Relaxed structures: InLu on amorphous Al2O3

The learned potential PET-MAD made the oxide and the electrode by melting and quenching. DFT then relaxed the atoms toward forces of 0.1 eV/Å.

A periodic stack of oxide and electrode (Al58In22Lu22O87), relaxed in r2SCAN:
189
Lattice="10.5 0 0 0 10.5 0 0 0 27.2816" pbc="T T T"
O 9.013 2.392 0.141
Al 1.84 2.968 0.244
O 0.985 6.678 0.202
Al 5.061 1.261 0.27
O 3.623 2.363 0.311
O 6.611 6.622 0.255
Al 8.43 10.051 0.439
O 9.211 5.707 0.49
O 8.987 8.289 0.476
O 0.469 3.935 0.886
Al 5.283 5.663 0.983
O 1.334 1.347 1.225
O 2.727 9.053 1.241
Al 7.577 7.637 1.304
O 3.659 6.192 1.382
O 6.907 9.223 1.408
Al 0.163 5.513 1.6
O 5.813 1.238 1.898
Al 9.085 2.151 1.902
O 8.557 0.466 1.963
O 5.916 4.92 2.424
O 7.809 3.264 2.479
Al 6.9 10.395 2.725
O 1.294 6.127 2.823
Al 2.385 9.326 2.849
O 7.545 6.889 2.901
Al 1.219 1.141 3.01
Al 7.813 5.009 3.028
Al 2.995 6.369 3.004
O 10.341 2.313 3.149
Al 6.363 2.408 3.131
O 9.576 5.296 3.168
O 0.671 9.874 3.294
O 2.924 0.412 3.396
O 2.966 7.956 3.809
O 3.482 5.001 4.023
O 6.165 9.235 4.04
O 7.159 1.12 4.079
Al 5.309 4.839 4.114
O 5.207 3.062 4.297
Al 0.262 6.03 4.288
Al 6.744 7.566 4.321
O 7.195 4.716 4.681
Al 0.146 2.934 4.803
O 5.387 6.516 4.772
O 1.506 1.836 4.866
Al 0.23 9.36 4.943
O 0.573 7.583 5.118
Al 2.737 0.642 5.157
O 0.912 4.563 5.173
Al 2.68 4.737 5.629
Al 2.514 8.04 5.586
Al 5.448 9.878 5.613
O 4.405 0.83 5.696
Al 7.927 1.147 5.693
O 9.131 2.619 5.659
O 1.844 9.704 5.749
O 9.297 10.101 5.666
O 7.57 7.583 5.867
Al 5.026 2.482 6.025
Al 7.868 3.853 6.065
O 4.312 8.617 6.146
O 3.018 6.413 6.2
O 6.764 2.511 6.416
Al 4.742 6.924 6.385
O 6.94 10.282 6.482
O 3.681 3.578 6.557
Al 8.22 9.062 6.661
O 8.432 5.015 7.246
Al 7.609 6.586 7.562
O 5.796 6.481 7.692
O 8.614 8.019 8.003
Lu 3.161 3.265 8.808
Lu 9.818 4.536 8.958
In 1.785 6.399 9.323
In 5.098 0.995 9.486
Lu 2.302 9.699 9.646
Lu 4.842 6.369 9.702
In 0.68 1.799 9.847
Lu 9.657 8.001 9.86
In 7.821 0.012 10.183
In 7.629 5.76 10.776
In 5.662 3.494 11.046
In 8.654 2.676 11.195
In 5.002 9.046 11.15
In 2.789 4.664 11.611
In 10.472 5.843 12.049
Lu 3.088 1.33 12.066
Lu 10.235 10.322 12.132
Lu 2.207 7.989 12.522
In 7.799 8.233 12.484
Lu 6.79 0.941 13.032
In 0.468 2.854 13.058
Lu 5.068 6.335 13.105
Lu 7.973 4.677 13.646
In 4.495 9.601 13.909
In 4.947 3.209 13.971
Lu 2.426 4.835 14.727
Lu 1.349 0.105 15.045
Lu 10.399 7.421 14.999
In 6.723 7.697 15.24
In 8.643 10.047 15.379
In 10.144 4.055 15.769
In 7.828 2.421 15.85
Lu 3.176 7.955 16.023
Lu 5.213 0.9 16.292
Lu 5.576 4.924 16.361
In 8.507 6.011 17.334
In 3.297 3.055 17.555
Lu 1.28 5.584 17.763
In 2.524 0.13 17.875
In 8.174 0.476 18.147
Lu 10.364 8.911 18.13
Lu 0.166 2.264 18.219
Lu 6.673 8.364 18.189
Lu 7.226 3.088 18.923
O 5.461 7.175 19.469
O 1.807 6.376 19.677
Al 6.306 5.774 20.212
O 9.89 8.252 20.209
O 7.571 4.591 20.469
O 4.792 4.725 20.536
O 7.095 8.866 20.478
Al 6.738 0.265 20.631
Al 3.315 5.859 20.564
O 6.301 2.042 20.692
Al 9.297 4.061 20.813
Al 0.488 6.944 20.778
Al 5.379 8.109 21.058
Al 8.655 8.931 21.349
Al 5.249 3.232 21.436
O 3.769 7.381 21.413
O 5.153 9.922 21.456
O 10.321 5.415 21.565
O 6.286 6.653 21.849
O 8.178 0.192 21.887
O 2.53 5.255 22.032
O 4.026 2.124 22.081
O 9.196 3.012 22.189
O 1.149 7.747 22.175
Al 4.326 0.394 22.63
O 8.851 7.91 22.805
Al 1.013 4.894 22.853
Al 2.713 6.96 22.868
Al 8.573 1.644 22.971
O 5.851 3.842 23.03
Al 5.849 5.621 23.212
O 2.69 0.602 23.421
Al 2.864 2.406 23.395
O 1.343 3.224 23.41
Al 0.009 7.549 23.639
O 4.301 6.202 23.848
O 3.201 8.496 23.873
O 5.43 0.635 24.018
O 1.222 6.233 24.028
O 9.896 1.232 24.163
O 0.415 9.223 24.23
Al 5.71 2.43 24.295
Al 7.797 7.816 24.319
Al 2.074 9.741 24.325
O 7.49 2.119 24.384
O 6.984 6.133 24.518
O 3.963 2.971 24.631
Al 0.278 2.676 24.731
O 8.014 9.59 24.693
Al 4.428 7.629 24.803
O 5.97 8.424 24.833
Al 9.622 10.18 24.944
O 9.377 7.289 25.177
O 10.121 4.104 25.336
Al 6.314 10.13 25.32
O 1.271 2.029 26.059
Al 6.786 5.481 26.134
O 2.186 9.991 26.078
Al 7.591 2.28 26.235
O 5.732 2.392 26.251
Al 4.123 3.533 26.302
O 7.707 4.086 26.376
O 3.608 7.512 26.364
O 7.304 0.497 26.636
O 5.151 4.936 26.647
O 2.624 4.468 26.712
O 4.852 10.207 26.686
O 9.963 10.357 26.677
Al 9.898 7.097 26.824
Al 9.457 4.088 26.918
Al 1.055 0.515 26.985
Al 3.454 9.185 27.021
Al 2.626 6.188 27.118

A periodic stack of oxide and electrode (Al58In22Lu22O87), relaxed in r2SCAN:
189
Lattice="10.5 0 0 0 10.5 0 0 0 26.9065" pbc="T T T"
O 2.437 1.562 0.203
O 7.245 2.408 0.218
O 6.925 7.417 0.532
Al 8.371 1.109 0.659
O 2.276 9.581 0.677
Al 2.235 7.769 0.776
Al 0.402 9.76 0.887
O 0.34 3.005 1.127
O 5.2 3.454 1.131
Al 7.011 4.061 1.123
O 4.183 7.83 1.052
Al 1.486 4.468 1.258
O 2.302 6.174 1.566
O 0.544 8.077 1.647
Al 2.506 0.599 1.652
O 10.47 5.174 2.057
O 8.693 0.66 2.25
O 0.891 0.353 2.302
O 6.592 5.442 2.292
Al 7.267 7.055 2.303
Al 9.785 3.573 2.406
O 8.04 3.586 2.503
Al 4.199 3.103 2.553
O 2.7 4.01 2.594
Al 0.031 6.793 2.735
O 3.76 1.328 2.796
Al 4.525 7.991 2.778
O 6.243 8.262 3.146
Al 2.71 5.683 3.204
O 8.816 7.079 3.195
Al 10.017 0.803 3.351
O 4.176 6.495 3.734
O 10.117 2.563 3.81
Al 6.951 4.312 3.847
O 3.698 9.22 3.767
O 5.195 3.636 3.957
O 1.305 6.39 4.013
Al 4.216 0.396 4.26
O 5.997 0.25 4.723
O 9.88 10.252 4.654
Al 6.473 9.015 4.798
O 6.869 5.866 4.877
O 9.356 5.032 4.993
Al 8.581 6.652 5.034
O 7.556 2.989 5.083
Al 9.329 3.319 5.233
O 2.69 3.13 5.267
Al 5.22 6.372 5.254
O 7.913 8.404 5.511
Al 4.309 3.592 5.568
O 5.15 8.111 5.67
Al 3.468 8.792 5.651
O 3.426 0.076 5.843
Al 6.696 1.614 5.81
Al 1.043 6.477 5.775
O 10.089 7.442 5.808
Al 9.537 9.158 5.889
O 5.062 2.169 6.345
O 4.424 5.213 6.279
O 2.431 7.548 6.296
O 10.34 2.562 6.49
Al 1.536 3.258 6.57
O 1.476 5.063 6.768
O 7.813 0.948 7
Al 3.801 1.151 7.328
O 10.192 10.043 7.293
Al 9.584 1.241 7.576
O 2.415 2.271 7.791
Lu 3.066 6.084 7.955
Lu 6.952 0.547 9.025
Lu 0.653 9.155 9.01
In 3.873 9.792 9.325
In 6.383 3.586 9.519
In 10.029 6.152 9.623
In 5.411 7.353 9.692
In 9.263 3.084 9.816
Lu 1.847 1.993 9.895
In 8.309 8.293 9.898
In 2.058 6.987 10.868
In 9.58 0.269 11.011
In 4.811 1.53 11.071
Lu 4.105 4.662 11.174
Lu 7.511 5.705 11.518
Lu 0.386 4.452 12.011
Lu 6.559 9.531 12.016
Lu 2.735 9.825 12.213
Lu 7.495 2.258 12.421
In 4.869 7.115 12.647
Lu 10.072 7.949 12.635
In 2.699 2.697 13.096
Lu 10.433 1.244 13.779
Lu 2.408 6.37 14.132
In 5.06 1.328 14.194
In 8.573 4.385 14.213
Lu 5.397 4.444 14.381
In 7.452 7.199 14.379
In 8.086 9.996 14.66
In 1.469 9.188 14.86
Lu 4.796 8.905 14.991
In 0.813 3.948 15.076
Lu 10.137 6.872 16.031
Lu 2.415 1.414 16.116
Lu 7.59 2.065 16.17
In 4.76 6.473 16.75
In 10.06 10.204 16.919
In 7.483 5.198 17.041
In 5.085 0.405 17.131
In 2.288 5.158 17.373
Lu 7.246 8.442 17.537
Lu 2.546 8.679 17.662
Lu 10.121 3.699 17.879
Lu 5.089 3.521 18.088
Al 3.433 0.526 19.48
O 7.818 8.366 19.681
O 2.221 9.656 19.659
O 4.809 1.852 19.779
O 7.616 0.678 19.87
O 10.298 3.3 19.96
Al 8.931 2.005 20.09
O 4.857 4.291 20.173
O 10.078 0.611 20.255
O 2.424 1.814 20.395
Al 8.738 9.798 20.358
Al 6.008 0.795 20.533
O 4.791 9.972 20.501
Al 0.859 10.002 20.703
Al 3.823 2.956 20.8
Al 7.484 7.047 20.781
Al 1.223 3.021 20.917
O 5.646 7.108 20.903
O 10.185 8.715 21.058
O 7.386 5.235 21.189
O 2.474 4.235 21.305
Al 5.592 5.373 21.26
Al 4.789 8.543 21.504
O 8.512 2.509 21.881
O 8.316 10.005 22.111
O 6.237 1.379 22.152
Al 8.303 4.215 22.367
O 8.112 7.396 22.388
O 1.277 10.378 22.455
O 0.791 2.681 22.625
O 4.119 2.833 22.582
O 3.363 8.457 22.591
Al 9.399 8.629 22.699
Al 3.354 4.401 22.825
Al 7.897 1.033 22.94
O 4.901 5.315 22.94
O 5.74 8.842 22.998
O 9.719 4.845 23.242
Al 1.871 8.973 23.353
Al 0.608 1.164 23.482
Al 5.292 1.887 23.591
Al 7.088 7.996 23.713
O 0.402 8.058 23.662
Al 0.627 3.991 23.801
O 7.412 4.304 23.943
O 9.483 0.753 24.03
O 2.19 4.874 24.047
Al 4.316 9.297 24.036
O 4.214 0.588 24.133
O 6.787 1.048 24.447
O 8.456 8.821 24.431
Al 5.795 5.01 24.547
O 1.571 1.488 24.9
O 6.695 6.683 24.865
O 2.676 9.413 24.866
O 5.217 3.293 25.005
Al 8.887 4.564 25.027
O 10.28 3.455 25.291
Al 0.228 7.529 25.363
O 5.358 8.901 25.513
Al 9.177 10.159 25.464
Al 3.034 0.631 25.605
O 9.467 6.302 25.552
Al 2.732 5.488 25.691
O 4.477 5.957 25.737
Al 6.198 10.482 25.75
O 1.8 6.995 26.039
Al 7.873 6.602 26.219
O 10.321 8.99 26.237
Al 0.835 2.321 26.438
O 4.875 0.867 26.548
Al 5.513 2.493 26.578
O 2.079 4.162 26.566
O 7.708 4.865 26.553
Al 5.249 7.437 26.556
O 7.729 10.277 26.569
O 10.027 0.859 26.756

A periodic stack of oxide and electrode (Al58In22Lu22O87), relaxed in r2SCAN:
189
Lattice="10.5 0 0 0 10.5 0 0 0 27.951" pbc="T T T"
O 3.414 1.552 -0.001
O 8.603 8.277 0.173
O 0.229 10.393 0.288
O 6.145 0.115 0.489
O 5.885 7.343 0.52
Al 6.803 8.914 0.521
O 8.359 1.755 0.555
Al 6.892 5.9 0.806
Al 9.781 7.165 0.972
Al 9.865 1.08 1.125
Al 4.098 6.391 1.138
Al 2.174 8.818 1.473
Al 2.504 1.548 1.57
O 5.524 5.107 1.63
O 8.387 6.278 1.75
Al 7.248 0.865 1.887
O 0.801 7.63 1.881
O 0.746 1.839 2.023
O 3.661 7.96 2.105
O 2.794 5.552 2.166
O 3.363 2.815 2.257
O 7.08 9.465 2.314
O 2.538 10.398 2.325
O 6.394 2.232 2.527
O 9.027 0.7 2.685
Al 5.911 3.835 2.926
Al 1.449 6.289 3.138
Al 3.06 4.13 3.252
O 10.313 5.544 3.448
Al 8.567 5.878 3.457
Al 10.426 1.278 3.568
O 7.376 4.558 3.801
Al 3.909 8.063 3.886
Al 7.057 8.81 3.921
Al 2.572 0.237 4.098
O 4.611 4.338 4.104
O 8.293 7.513 4.162
O 1.873 4.745 4.391
O 2.252 7.38 4.35
O 5.62 7.755 4.36
O 0.821 0.004 4.51
O 10.184 2.656 4.575
O 2.888 1.773 4.756
O 3.742 9.616 4.773
Al 0.211 4.381 4.873
O 7.105 10.122 5.208
Al 7.544 4.324 5.6
O 9.028 5.393 5.598
O 5.651 2.282 5.788
Al 4.491 4.857 5.79
Al 8.893 7.197 5.829
Al 7.046 1.328 6.066
Al 3.942 2.12 6.068
O 3.973 6.556 6.087
Al 5.712 7.147 6.148
O 10.246 8.171 6.139
Al 0.519 9.717 6.143
O 8.192 2.725 6.196
O 6.171 5.318 6.184
Al 2.228 7.185 6.178
Al 9.967 2.312 6.374
O 0.499 3.722 6.587
O 2.122 8.943 6.646
O 3.46 3.756 6.698
O 7.417 7.684 6.663
Al 3.745 9.658 6.658
Al 6.908 9.362 6.891
O 10.224 0.639 6.956
O 5.235 8.771 6.951
O 3.758 0.805 7.257
O 1.63 6.05 7.379
Al 1.903 4.252 7.543
O 7.409 0.389 7.564
Lu 9.044 0.446 8.995
Lu 3.584 1.061 9.407
Lu 1.12 6.388 9.548
In 1.461 3.32 10.018
In 2.853 8.859 10.095
In 6.181 5.454 10.529
In 6.295 1.142 10.801
Lu 8.659 3.251 11.008
Lu 6.291 8.5 11.023
In 8.914 6.524 11.322
Lu 4.231 3.466 11.816
In 3.303 6.592 11.955
Lu 1.098 1.355 12.094
Lu 0.572 8.511 12.185
In 8.768 0.152 12.268
Lu 0.802 4.934 12.833
Lu 3.731 9.923 12.844
Lu 7.165 5.037 13.486
Lu 6.189 1.723 13.892
In 5.204 7.607 14
In 9.418 2.671 14.121
Lu 8.156 8.287 14.092
In 3.211 1.826 14.523
In 4.118 4.635 14.688
Lu 0.74 0.024 15.113
In 9.62 5.801 15.425
Lu 2.224 7.086 15.379
In 7.859 0.278 15.858
Lu 1.245 3.643 16.213
Lu 4.758 9.899 16.218
In 7.466 3.342 16.336
Lu 6.597 6.446 16.443
In 9.707 8.339 16.927
In 4.752 2.363 17.157
In 3.513 4.92 17.687
In 1.95 9.056 17.659
Lu 9.737 1.309 17.902
In 7.125 9.093 18.224
In 9.202 4.416 18.268
In 4.377 7.51 18.337
In 2.278 1.52 18.404
Lu 6.347 4.868 19.337
Lu 1.03 6.192 19.258
Lu 4.24 10.119 19.748
O 9.149 1.121 19.867
Al 8.529 9.959 20.51
Al 8.122 2.218 20.794
O 6.583 3.196 20.757
O 9.968 6.324 20.914
O 10.268 9.322 20.902
Al 3.446 7.591 20.994
O 6.994 5.995 21.065
O 2.333 6.192 21.11
Al 8.632 5.154 21.237
O 5.646 9.14 21.181
O 2.683 9.226 21.291
O 4.801 1.158 21.428
O 7.587 0.703 21.646
Al 2.949 1.682 21.569
Al 1.159 10.116 21.596
O 1.145 1.505 21.66
O 9.19 3.337 21.698
O 3.552 3.438 21.675
O 8.092 8.457 21.654
Al 5.254 2.84 21.801
Al 6.455 7.617 21.763
Al 9.729 7.849 21.75
Al 6.061 0.024 22.119
O 4.639 7.041 22.194
Al 2.707 4.921 22.277
Al 0.22 2.833 22.428
O 1.005 4.46 22.696
O 8.675 5.491 23.141
O 0.075 7.393 23.309
O 0.741 9.951 23.331
O 3.052 1.185 23.455
O 5.472 2.736 23.545
Al 10.416 5.632 23.57
O 6.559 7.532 23.637
O 3.642 5.232 23.802
O 5.686 10.424 23.8
Al 4.858 6.713 23.933
O 0.354 2.245 24.086
Al 1.54 0.727 24.308
Al 7.485 6.183 24.272
Al 4.587 1.306 24.433
Al 0.792 8.515 24.528
Al 4.784 4.038 24.558
O 5.97 5.336 24.695
O 0.01 4.984 25.209
O 4.435 7.97 25.224
Al 5.631 9.358 25.243
O 2.072 9.595 25.316
O 3.901 2.793 25.45
O 1.654 7.099 25.504
Al 0.277 3.155 25.618
O 8.448 6.647 25.694
O 10.144 9.062 25.839
O 4.737 0.275 25.958
O 1.351 1.378 26.102
Al 2.98 7.998 26.313
Al 8.602 8.351 26.345
O 6.986 9.04 26.318
O 9.231 3.324 26.45
Al 9.191 5.209 26.578
Al 2.69 2.478 26.654
O 1.658 3.904 26.687
Al 1.526 5.748 26.72
Al 1.054 10.023 26.791
O 6.168 2.514 26.949
Al 5.186 1.171 27.427
Al 7.742 2.99 27.405
O 3.122 6.445 27.483
O 7.706 4.819 27.616
O 10.43 6.048 27.637
O 2.343 9.004 27.683

A periodic stack of oxide and electrode (Al58In22Lu22O87), relaxed in r2SCAN:
189
Lattice="10.5 0 0 0 10.5 0 0 0 26.7592" pbc="T T T"
O 7.804 2.911 0.126
O 8.785 5.496 0.2
O 8.033 0.159 0.314
Al 4.766 4.865 0.445
O 5.152 3.056 0.637
O 5.739 6.257 0.812
Al 7.533 6.72 0.759
O 3.029 4.979 0.914
O 4.415 0.402 0.958
O 3.655 8.206 1.078
Al 2.019 7.252 1.234
Al 2.765 9.85 1.223
Al 0.549 1.795 1.409
O 0.555 6.011 1.401
Al 6.733 2.926 1.54
O 6.919 8.243 1.714
O 1.384 3.213 1.897
O 1.357 8.821 1.888
Al 8.353 0.397 2.017
O 1.961 0.814 1.957
Al 5.195 7.732 1.963
O 6.792 1.273 2.356
Al 5.207 0.491 2.524
O 9.672 1.538 2.495
Al 1.987 4.813 2.494
O 8.269 6.37 2.463
O 6.619 4.202 2.64
O 9.132 9.457 2.577
O 2.544 6.517 2.826
Al 9.978 5.996 2.893
Al 2.502 2.2 3.078
Al 8.164 8.074 3.071
O 5.078 9.348 3.1
Al 0.338 8.95 3.351
O 3.206 3.819 3.469
O 5.115 6.696 3.512
O 4.1 1.387 3.578
O 0.539 4.914 3.807
O 9.93 7.496 3.835
Al 6.414 5.409 3.866
Al 10.176 1.325 4.228
Al 3.326 6.958 4.343
O 1.324 1.984 4.415
O 7.249 8.37 4.602
O 0.098 10.149 4.622
O 1.746 8.156 4.737
Al 5.61 8.992 4.757
O 8.556 1.121 4.985
Al 3.909 4.155 5.053
O 7.704 5.749 5.128
O 5.59 4.522 5.21
Al 4.28 1.163 5.322
O 5.767 0.204 5.438
O 2.822 5.531 5.386
O 4.153 8.252 5.438
Al 1.083 4.907 5.515
O 2.878 0.292 5.926
O 3.642 2.672 6.045
Al 7.936 7.372 5.973
Al 0.453 7.751 6.006
Al 2.685 9.076 5.997
Al 7.179 1.165 6.11
Al 1.799 1.827 6.236
Al 9.472 10.314 6.168
O 9.384 8.514 6.262
Al 7.125 4.364 6.398
O 0.166 6.096 6.412
O 1.01 3.464 6.518
O 0.104 1.144 6.679
O 6.409 2.604 6.731
O 8.816 3.775 6.798
O 1.603 8.47 7.227
O 8.075 0.207 7.281
Al 10.083 2.688 7.49
Lu 4.821 2.929 8.236
Lu 9.544 5.372 8.194
In 6.846 6.886 8.298
In 4.386 5.789 9.281
Lu 1.768 7.998 9.329
Lu 7.853 0.204 9.384
In 2.255 1.283 9.382
In 1.829 4.537 9.415
In 9.226 7.993 9.913
In 9.344 2.802 10.267
In 5.19 0.948 10.539
Lu 5.488 8.299 10.707
Lu 7.145 5.062 10.949
Lu 10.454 5.755 11.516
Lu 4.111 3.615 11.722
In 2.98 9.876 11.732
Lu 10.447 10.306 11.704
In 1.3 2.772 11.818
In 2.905 6.52 11.774
In 8.005 7.843 12.507
Lu 6.805 0.124 13.121
In 6.564 3.192 13.464
Lu 5.294 6.509 13.688
Lu 9.471 2.576 13.773
Lu 1.789 8.179 14.026
In 8.913 5.561 14.075
Lu 2.659 1.271 14.225
Lu 1.679 4.857 14.285
In 9.991 10.243 14.778
In 4.569 9.344 14.97
In 4.32 3.913 15.121
Lu 7.912 8.036 15.647
In 6.785 5.172 16.215
Lu 5.756 1.411 16.3
In 0.602 2.263 16.313
Lu 3.68 6.773 16.626
In 0.5 8.233 16.899
In 8.315 2.752 17.048
Lu 9.986 5.297 17.067
In 3.059 3.167 17.561
Lu 2.733 10.455 17.594
In 5.772 9.213 17.79
Lu 8.962 10.394 17.811
Lu 7.194 6.7 18.969
O 9.326 5.63 19.083
Al 8.584 3.883 19.509
O 2.411 0.176 19.746
O 9.868 0.214 19.814
Al 3.403 1.707 20.239
Al 0.868 9.8 20.166
O 10.039 3.143 20.438
O 7.248 4.793 20.363
Al 9.952 6.726 20.376
O 8.45 7.805 20.388
O 7.72 2.323 20.479
O 0.748 8.036 20.501
Al 9.257 1.569 20.734
O 4.812 2.968 20.754
O 0.978 5.652 20.754
O 2.318 3.007 21.08
O 6.094 7.088 21.113
Al 0.854 3.961 21.191
Al 6.475 3.207 21.357
Al 1.958 6.977 21.443
O 3.356 8.177 21.551
Al 3.682 3.964 21.677
O 3.438 5.698 21.651
Al 7.354 8.33 21.674
Al 7.401 5.803 21.932
O 9.21 5.864 21.873
O 1.24 10.169 21.964
O 3.834 0.78 22.052
Al 4.595 6.976 22.052
O 6.989 9.891 22.121
Al 2.962 9.766 22.232
O 9.294 1.007 22.44
O 6.344 4.565 22.622
O 6.41 1.97 22.833
O 0.594 4.228 22.946
Al 7.598 0.69 23.025
O 7.514 7.283 23.135
Al 0.253 0.373 23.211
Al 10.354 5.859 23.189
O 1.134 7.133 23.182
Al 4.715 1.753 23.259
O 4.141 3.447 23.321
O 5.009 6.612 23.752
O 3.041 9.108 23.937
O 0.979 1.744 24.11
Al 5.227 4.798 24.097
Al 0.232 3.35 24.413
Al 6.572 7.141 24.648
Al 1.477 8.279 24.59
O 0.51 9.81 24.609
O 7.938 0.35 24.729
O 9.609 5.625 24.725
O 9.057 2.993 24.826
O 4.607 0.994 24.918
O 6.713 5.25 25.123
Al 4.121 9.743 25.189
O 5.704 8.976 25.259
O 4.131 4.606 25.542
Al 1.373 0.794 25.596
Al 8.242 4.442 25.628
O 0.939 4.321 25.77
Al 7.337 9.526 25.877
Al 8.641 1.564 25.978
O 7.713 7.771 25.965
O 1.287 7.254 26.086
O 2.612 2.238 26.231
Al 2.568 4.017 26.237
O 2.58 10.08 26.196
Al 0.006 5.867 26.343
O 10.453 1.34 26.58
Al 4.27 1.736 26.551

A periodic stack of oxide and electrode (Al58In22Lu22O87), relaxed in r2SCAN:
189
Lattice="10.5 0 0 0 10.5 0 0 0 26.8658" pbc="T T T"
O 7.579 8.284 0.015
Al 9.935 3.125 0.364
O 1.787 5.708 0.532
O 6.955 5.698 0.66
Al 0.152 6.127 0.686
O 9.052 1.663 0.997
O 4.364 1.445 1.146
O 1.206 2.976 1.103
O 6.484 3.173 1.211
O 4.014 4.383 1.18
Al 7.26 1.557 1.277
O 2.367 9.316 1.296
O 9.807 4.681 1.368
Al 4.886 10.107 1.411
O 6.639 10.42 1.411
Al 9.882 0.152 1.51
O 5.46 8.312 1.835
Al 7.252 8.787 1.751
Al 4.847 2.973 1.884
Al 2.667 5.252 1.941
O 0.171 7.487 1.875
O 0.781 0.799 2.29
Al 1.749 8.089 2.376
O 8.913 9.445 2.418
Al 6.941 5.736 2.454
O 2.996 6.897 2.632
O 7.751 7.29 2.693
Al 2.357 0.088 2.804
Al 1.246 2.583 2.858
O 4.112 10.196 3.036
O 7.469 1.704 3.079
Al 9.527 4.457 3.12
Al 4.645 7.373 3.09
Al 9.396 7.733 3.168
O 7.794 4.416 3.261
O 5.413 5.803 3.327
O 1.996 4.38 3.356
O 2.565 1.687 3.636
O 5.211 3.154 3.599
O 10.273 3.023 3.844
O 9.849 6.002 3.782
O 1.566 9.227 3.752
Al 6.965 3.106 4.171
Al 7.952 0.603 4.376
O 4.688 8.21 4.65
Al 4.907 9.978 4.612
O 6.597 10.15 4.742
O 9.691 0.373 4.812
Al 4.761 4.492 4.751
O 9.899 8.135 4.88
Al 0.396 9.57 5.099
Al 2.179 4.797 5.185
O 3.619 5.86 5.259
Al 2.847 1.814 5.389
O 7.945 2.155 5.401
Al 10.009 2.096 5.483
O 3.375 3.484 5.544
Al 9.978 6.439 5.468
O 6.33 4.272 5.567
O 3.768 0.285 5.764
O 1.209 1.83 6.005
O 0.813 5.46 6.062
Al 4.414 7.217 6.056
O 8.657 5.965 6.487
O 1.268 9.719 6.605
Al 7.029 5.334 6.871
O 5.717 6.53 7.008
Al 2.972 9.829 7.193
O 3.716 8.211 7.314
Lu 7.862 2.325 7.558
Lu 0.503 0.889 7.981
Lu 9.888 5.178 8.186
Lu 4.736 6.963 8.963
In 10.387 8.188 9.158
In 3.197 1.037 9.431
In 1.536 3.445 9.398
In 6.061 1.327 9.7
In 7.059 4.598 9.664
In 9.389 2.629 10.21
In 1.78 6.223 10.191
In 5.946 8.966 10.719
Lu 4.135 3.804 10.865
In 8.2 7.168 10.899
Lu 8.768 10.297 10.875
In 1.766 9.563 11.026
Lu 3.789 7.306 12.231
Lu 4.334 0.469 12.316
Lu 1.238 1.882 12.335
In 6.99 2.322 12.303
Lu 9.605 4.851 12.328
In 6.332 5.42 12.67
Lu 0.107 8.201 13.159
In 2.015 5.071 13.28
Lu 6.793 8.503 13.59
Lu 4.44 3.32 13.994
In 9.02 0.388 14.092
In 6.101 0.727 14.951
In 0.212 3.244 14.985
Lu 3.439 9.156 15.04
In 2.519 1.486 15.242
Lu 7.684 3.45 15.158
In 8.379 6.446 15.193
Lu 4.653 6.196 15.473
Lu 1.146 6.688 15.811
Lu 0.501 9.943 16.37
Lu 6.394 8.768 16.917
In 5.266 2.676 17.02
Lu 2.479 3.903 17.362
In 9.704 4.608 17.447
In 9.329 7.749 17.906
In 3.183 0.555 17.968
Lu 6.814 5.39 17.988
Lu 3.222 7.765 18.074
O 2.324 3.613 19.49
O 7.014 4.764 20.042
Al 8.762 3.961 20.06
O 3.65 8.189 20.121
Al 1.642 2.018 20.153
O 6.712 9.742 20.294
O 8.213 2.226 20.483
O 9.398 7.866 20.515
O 0.097 3.029 20.616
Al 2.389 4.94 20.592
Al 7.716 8.21 20.634
O 1.562 6.548 20.749
O 6.12 7.293 20.729
Al 5.165 8.871 20.698
O 0.571 0.624 20.887
Al 7.109 0.905 21.008
Al 5.78 5.558 21.018
O 4.056 5.199 21.133
O 9.549 5.136 21.341
Al 9.668 1.591 21.397
Al 10.358 6.728 21.372
Al 2.762 7.691 21.555
O 5.715 1.487 21.763
O 2.72 1.489 21.85
O 8.537 0.262 21.993
Al 1.585 0.177 22.233
O 1.726 8.908 22.249
O 4.575 9.403 22.224
Al 0.088 4.002 22.319
O 1.828 4.402 22.252
O 7.659 8.171 22.515
Al 4.282 1.78 22.642
O 6.229 5.48 22.792
O 10.024 2.439 22.938
Al 3.34 4.954 23.028
O 3.352 6.822 22.974
O 4.456 3.489 23.185
O 0.048 7.056 23.197
Al 8.347 9.614 23.291
Al 6.633 7.09 23.439
Al 6.056 3.969 23.767
Al 0.871 8.6 23.819
Al 5.205 9.734 23.786
O 7.384 2.84 23.869
O 0.837 10.464 23.857
O 9.832 4.633 23.975
O 6.886 10.204 24.094
O 4.47 0.833 24.237
O 5.352 7.991 24.339
Al 9.469 6.258 24.448
Al 9.237 2.987 24.473
O 9.477 8.887 24.46
Al 7.249 1.289 24.754
O 3.194 5.296 24.792
O 7.644 6.573 24.817
Al 3.679 7.08 24.772
O 8.966 1.127 24.913
O 2.289 8.349 25.132
Al 0.121 0.635 25.362
O 5.782 4.324 25.495
O 0.326 2.541 25.681
O 3.526 2.853 25.967
Al 4.588 1.321 26.083
O 8.599 3.656 26.129
O 9.953 6.87 26.102
O 1.838 0.629 26.168
O 6.374 1.538 26.212
Al 4.106 4.695 26.185
Al 9.177 8.514 26.158
O 4.695 6.577 26.264
Al 6.465 6.948 26.304
Al 2.624 9.578 26.427
Al 1.938 2.367 26.476
O 4.342 9.994 26.505
Al 7.031 4.115 26.712
O 10.104 9.9 26.759
